Relaxed structures: F-43m GaSb(110) on P42/nmc HfO2(100)

3 cells of GaSb(110) on 4 of HfO2(100), with [1-1-2] along [010]; the film is strained by −2.6% and −4.7% in the plane and +2.6% along its normal. The learned potential PET-MAD placed the film on the substrate, for up to three pairs of terminations. DFT then relaxed up to 6 Å on each side of the interface, with the rest of the substrate held and the rest of the film rigid, and the same atoms of each slab alone.

The interface (33 Ga, 44 Hf, 88 O and 33 Sb atoms), relaxed in r2SCAN+rVV10:
198
Lattice="7.1284 0 0 0 10.3046 0 0 0 57.6" pbc="T T F"
O 1.782 0.911 7.034
O 5.346 0.911 7.034
O 1.782 6.063 7.034
O 5.346 6.063 7.034
O 1.781 3.343 7.099
O 5.345 3.343 7.099
O 1.781 8.495 7.099
O 5.345 8.495 7.099
Hf -0.001 2.046 7.374
Hf 3.564 2.046 7.374
Hf -0.001 7.199 7.374
Hf 3.564 7.199 7.374
Hf 1.782 4.676 8.638
Hf 5.347 4.676 8.638
Hf 1.782 9.829 8.638
Hf 5.347 9.829 8.638
O 0.001 0.693 8.886
O 3.565 0.693 8.886
O 3.563 3.313 8.932
O 7.128 3.313 8.932
O 0.001 5.846 8.886
O 3.565 5.846 8.886
O 3.563 8.465 8.932
O 7.128 8.465 8.932
O 1.781 4.135 10.699
O 5.345 4.135 10.699
O 1.781 9.288 10.699
O 5.345 9.288 10.699
O 1.783 1.568 10.855
O 5.347 1.568 10.855
Hf 0.002 2.522 10.865
Hf 3.566 2.522 10.865
O 1.783 6.72 10.855
O 5.347 6.72 10.855
Hf 0.002 7.675 10.865
Hf 3.566 7.675 10.865
Hf 1.782 0 12.538
Hf 5.346 0 12.538
O 0 1.038 12.538
O 3.564 1.038 12.538
O 0 3.615 12.538
O 3.564 3.615 12.538
Hf 1.782 5.152 12.538
Hf 5.346 5.152 12.538
O 0 6.191 12.538
O 3.564 6.191 12.538
O 0 8.767 12.538
O 3.564 8.767 12.538
O 1.782 1.538 14.32
O 5.346 1.538 14.32
Hf 0 2.576 14.32
Hf 3.564 2.576 14.32
O 1.782 4.114 14.32
O 5.346 4.114 14.32
O 1.782 6.69 14.32
O 5.346 6.69 14.32
Hf 0 7.729 14.32
Hf 3.564 7.729 14.32
O 1.782 9.266 14.32
O 5.346 9.266 14.32
Hf 1.782 0 16.102
Hf 5.346 0 16.102
O 0 1.038 16.102
O 3.564 1.038 16.102
O 0 3.615 16.102
O 3.564 3.615 16.102
Hf 1.782 5.152 16.102
Hf 5.346 5.152 16.102
O 0 6.191 16.102
O 3.564 6.191 16.102
O 0 8.767 16.102
O 3.564 8.767 16.102
O 1.782 1.538 17.884
O 5.346 1.538 17.884
Hf 0 2.576 17.884
Hf 3.564 2.576 17.884
O 1.782 4.114 17.884
O 5.346 4.114 17.884
O 1.782 6.69 17.884
O 5.346 6.69 17.884
Hf 0 7.729 17.884
Hf 3.564 7.729 17.884
O 1.782 9.266 17.884
O 5.346 9.266 17.884
Hf 1.782 0 19.666
Hf 5.346 0 19.666
O 0 1.038 19.666
O 3.564 1.038 19.666
O 0 3.615 19.666
O 3.564 3.615 19.666
Hf 1.782 5.152 19.666
Hf 5.346 5.152 19.666
O 0 6.191 19.666
O 3.564 6.191 19.666
O 0 8.767 19.666
O 3.564 8.767 19.666
O 5.348 1.617 21.309
O 5.347 6.758 21.26
O 1.79 1.523 21.415
Hf 0.022 2.523 21.45
Hf 3.552 2.536 21.42
O 1.77 4.065 21.359
Hf 3.59 7.714 21.384
Hf 7.101 7.725 21.392
O 1.781 6.631 21.532
O 1.771 9.249 21.474
O 5.364 9.274 21.484
O 5.335 4.14 21.572
Hf 1.768 5.123 23.099
O 3.65 0.877 23.189
O 7.081 0.868 23.189
O 3.674 6.119 23.183
O 7.011 6.133 23.187
O 3.55 8.655 23.232
O 0.027 8.646 23.277
O 3.245 3.541 23.366
O 0.278 3.567 23.393
Hf 1.772 10.085 23.447
Hf 5.349 4.916 23.491
Hf 5.378 9.975 23.473
Hf 3.711 2.161 24.832
O 5.294 3.476 24.828
Hf 3.552 7.414 24.822
O 1.817 1.362 24.915
O 1.777 6.175 24.88
Hf 7.12 7.388 24.869
Hf 7.018 2.247 24.98
O 1.817 8.735 25.046
O 5.319 8.651 25.019
O 5.347 1.002 25.124
O 5.352 6.224 25.164
O 0.311 3.057 26.641
Sb 3.639 2.717 27.848
Sb 6.27 9.726 27.794
Sb 1.544 6.256 27.875
Ga 1.216 3.633 28.113
Ga 3.915 0.232 28.508
Ga 6.366 7.246 28.537
Ga 4.748 3.495 30.147
Ga 7.096 0.11 30.231
Sb 0.067 2.715 30.287
Sb 4.796 6.109 30.285
Ga 2.328 6.967 30.285
Sb 2.423 9.553 30.384
Sb 3.631 2.726 32.446
Ga 1.169 3.512 32.51
Sb 1.242 6.106 32.512
Ga 5.93 6.954 32.514
Sb 6.015 9.557 32.482
Ga 3.588 0.133 32.556
Ga 7.116 0.092 34.72
Sb 0.047 2.686 34.72
Ga 4.74 3.527 34.72
Sb 4.799 6.121 34.72
Ga 2.364 6.962 34.72
Sb 2.423 9.556 34.72
Ga 3.552 0.092 36.937
Sb 3.611 2.686 36.937
Ga 1.176 3.527 36.937
Sb 1.235 6.121 36.937
Ga 5.928 6.962 36.937
Sb 5.988 9.556 36.937
Ga 7.116 0.092 39.154
Sb 0.047 2.686 39.154
Ga 4.74 3.527 39.154
Sb 4.799 6.121 39.154
Ga 2.364 6.962 39.154
Sb 2.423 9.556 39.154
Ga 3.552 0.092 41.371
Sb 3.611 2.686 41.371
Ga 1.176 3.527 41.371
Sb 1.235 6.121 41.371
Ga 5.928 6.962 41.371
Sb 5.988 9.556 41.371
Ga 7.116 0.092 43.588
Sb 0.047 2.686 43.588
Ga 4.74 3.527 43.588
Sb 4.799 6.121 43.588
Ga 2.364 6.962 43.588
Sb 2.423 9.556 43.588
Ga 3.564 0.105 45.775
Sb 3.632 2.702 45.832
Ga 1.188 3.54 45.775
Sb 1.256 6.137 45.832
Ga 5.941 6.974 45.775
Sb 6.008 9.572 45.832
Sb 0.044 2.687 47.968
Sb 4.796 6.122 47.968
Sb 2.42 9.556 47.968
Ga 7.09 0.078 48.134
Ga 4.713 3.513 48.134
Ga 2.337 6.948 48.134
Ga 3.95 0.368 49.74
Ga 1.574 3.803 49.74
Ga 6.327 7.238 49.74
Sb 3.822 2.824 50.552
Sb 1.446 6.259 50.552
Sb 6.199 9.694 50.552

The strained slab of F-43m GaSb(110) alone (33 Ga and 33 Sb atoms), relaxed in r2SCAN+rVV10:
66
Lattice="7.1284 0 0 0 10.3046 0 0 0 35.84" pbc="T T F"
Sb 3.833 2.771 6.515
Sb 1.457 6.205 6.515
Sb 6.21 9.64 6.516
Ga 3.949 0.304 7.316
Ga 1.573 3.739 7.316
Ga 6.326 7.174 7.316
Ga 7.079 0.037 8.939
Ga 4.703 3.472 8.938
Ga 2.326 6.907 8.938
Sb 0.035 2.644 9.104
Sb 4.788 6.079 9.104
Sb 2.412 9.513 9.104
Sb 3.632 2.664 11.232
Sb 1.256 6.099 11.232
Sb 6.008 9.534 11.233
Ga 3.562 0.066 11.302
Ga 1.186 3.501 11.302
Ga 5.938 6.936 11.302
Ga 7.108 0.058 13.486
Sb 0.039 2.651 13.485
Ga 4.732 3.492 13.486
Sb 4.792 6.086 13.485
Ga 2.356 6.927 13.486
Sb 2.415 9.521 13.485
Ga 3.544 0.058 15.702
Sb 3.603 2.651 15.702
Ga 1.168 3.492 15.702
Sb 1.227 6.086 15.702
Ga 5.92 6.927 15.702
Sb 5.98 9.521 15.702
Ga 7.108 0.058 17.919
Sb 0.039 2.651 17.919
Ga 4.732 3.492 17.919
Sb 4.792 6.086 17.919
Ga 2.356 6.927 17.919
Sb 2.415 9.521 17.919
Ga 3.544 0.058 20.136
Sb 3.603 2.651 20.136
Ga 1.168 3.492 20.136
Sb 1.227 6.086 20.136
Ga 5.92 6.927 20.136
Sb 5.98 9.521 20.136
Ga 7.108 0.058 22.353
Sb 0.039 2.651 22.353
Ga 4.732 3.492 22.353
Sb 4.792 6.086 22.353
Ga 2.356 6.927 22.353
Sb 2.415 9.521 22.353
Ga 3.557 0.07 24.54
Ga 1.18 3.505 24.54
Ga 5.933 6.94 24.54
Sb 3.624 2.667 24.597
Sb 1.248 6.102 24.597
Sb 6 9.537 24.597
Sb 0.036 2.652 26.733
Sb 4.788 6.087 26.733
Sb 2.412 9.522 26.733
Ga 7.082 0.043 26.899
Ga 4.706 3.478 26.899
Ga 2.329 6.913 26.899
Ga 3.942 0.333 28.505
Ga 1.566 3.768 28.505
Ga 6.319 7.203 28.505
Sb 3.815 2.789 29.318
Sb 1.438 6.224 29.318
Sb 6.191 9.659 29.318
